Relaxed crystal structures

NaLiHfO3 (C2/c), relaxed in r2SCAN:
{"group": "C2/c", "cell": {"a": 5.786, "b": 9.263, "c": 5.565, "beta": 116.14}, "sites": [["Na", "4e", 0, 0.2416, 0.25], ["Li", "4e", 0, 0.9244, 0.25], ["Hf", "4e", 0, 0.5892, 0.25], ["O", "4c", 0.25, 0.25, 0], ["O", "8f", 0.2182, 0.4368, 0.5348]]}

HfGeO4 (I41/a), relaxed in PBEsol:
{"group": "I4_1/a", "origin": 2, "cell": {"a": 4.853, "c": 10.481}, "sites": [["Hf", "4a", 0, 0.25, 0.125], ["Ge", "4b", 0, 0.25, 0.625], ["O", "16f", 0.1744, 0.0187, 0.2921]]}
